Relaxed point defects in AlSc5Mg12 (P31m)

Each is one defect in a periodic cell, named by the atoms that it adds and removes. Nearby atoms may have rearranged, and its site needn't be the most stable one. Unless it was free, the lattice is the bulk crystal's, which may come from another functional.

One interstitial H atom (Al2HMg24Sc10, net moment 0.6 μB), relaxed in r2SCAN with the lattice free:
37
Lattice="2.7653 4.7897 0 -5.5306 0 0 0 0 31.1226" pbc="T T T"
Sc 0.004 3.187 0.001
Sc -0.885 1.53 2.481
Sc -3.647 3.246 2.481
Sc -0.986 4.785 2.481
Mg -2.761 1.59 5.138
Mg 0.004 3.187 5.142
Mg -2.761 4.784 5.18
Mg -0.919 1.593 7.777
Mg -3.685 3.185 7.777
Mg -0.915 4.783 7.777
Mg -2.761 1.59 10.371
Mg 0.004 3.187 10.386
Mg -2.761 4.784 10.377
Mg -3.729 0.005 12.982
Mg -0.904 1.545 12.982
Mg -3.651 3.221 12.982
Sc 0.004 3.187 15.536
Al -2.761 4.784 15.537
Sc -2.761 1.59 15.579
H 0.004 3.187 17.516
Sc -0.876 1.527 18.056
Sc -3.649 3.255 18.056
Sc -0.994 4.779 18.056
Mg -2.761 1.59 20.69
Mg 0.004 3.187 20.734
Mg -2.761 4.784 20.742
Mg -0.923 1.593 23.338
Mg -3.682 3.181 23.338
Mg -0.913 4.787 23.338
Mg -2.761 1.59 25.939
Mg 0.004 3.187 25.94
Mg -2.761 4.784 25.937
Mg -0.895 1.554 28.546
Mg -3.663 3.224 28.546
Mg -0.96 4.782 28.546
Sc -2.761 1.59 31.119
Al -2.761 4.784 31.086
